Relaxed crystal structures

In3GaP4 (P-4m2), relaxed in r2SCAN+rVV10:
{"group": "P-4m2", "cell": {"a": 4.071, "c": 11.608}, "sites": [["Ga", "1a", 0, 0, 0], ["In", "1d", 0, 0, 0.5], ["In", "2f", 0.5, 0.5, 0.2405], ["P", "2g", 0, 0.5, 0.3702], ["P", "2g", 0, 0.5, 0.8901]]}

B4As3P (Pmn21), relaxed in r2SCAN+rVV10:
{"group": "Pmn2_1", "cell": {"a": 6.629, "b": 5.74, "c": 5.496}, "sites": [["As", "4b", 0.2494, 0.3316, 0], ["As", "2a", 0, 0.1627, 0.5004], ["P", "2a", 0, 0.8321, -0.0006], ["B", "4b", 0.2412, 0.6715, 0.8783], ["B", "2a", 0, 0.153, 0.8791], ["B", "2a", 0, 0.83, 0.36]]}

B3AsP2 (P3m1), relaxed in r2SCAN+rVV10:
{"group": "P3m1", "cell": {"a": 3.246, "c": 16.151}, "sites": [["B", "1b", "1/3", "2/3", 0], ["As", "1b", "1/3", "2/3", 0.1293], ["B", "1c", "2/3", "1/3", 0.1743], ["As", "1c", "2/3", "1/3", 0.3023], ["B", "1b", "1/3", "2/3", 0.348], ["P", "1b", "1/3", "2/3", 0.4696], ["B", "1c", "2/3", "1/3", 0.5103], ["P", "1c", "2/3", "1/3", 0.6331], ["B", "1b", "1/3", "2/3", 0.6738], ["P", "1b", "1/3", "2/3", 0.7966], ["B", "1c", "2/3", "1/3", 0.8373], ["P", "1c", "2/3", "1/3", 0.9602]]}

B3AsP2 (Cc), relaxed in r2SCAN+rVV10:
{"group": "Cc", "cell": {"a": 5.646, "b": 9.781, "c": 5.644, "beta": 109.42}, "sites": [["As", "4a", 0, 0.0846, 0], ["P", "4a", 0.0012, 0.417, 0.0012], ["P", "4a", -0.0002, 0.7481, 0.001], ["B", "4a", 0.3877, 0.0828, 0.1309], ["B", "4a", 0.3672, 0.41, 0.1163], ["B", "4a", 0.3709, 0.7568, 0.1297]]}

B3AsP2 (Cmc21), relaxed in r2SCAN+rVV10:
{"group": "Cmc2_1", "cell": {"a": 9.727, "b": 5.616, "c": 5.379}, "sites": [["P", "8b", 0.1682, 0.3351, 0], ["As", "4a", 0, 0.1694, 0.5027], ["B", "8b", 0.1733, 0.3396, 0.3691], ["B", "4a", 0, 0.1802, 0.8868]]}
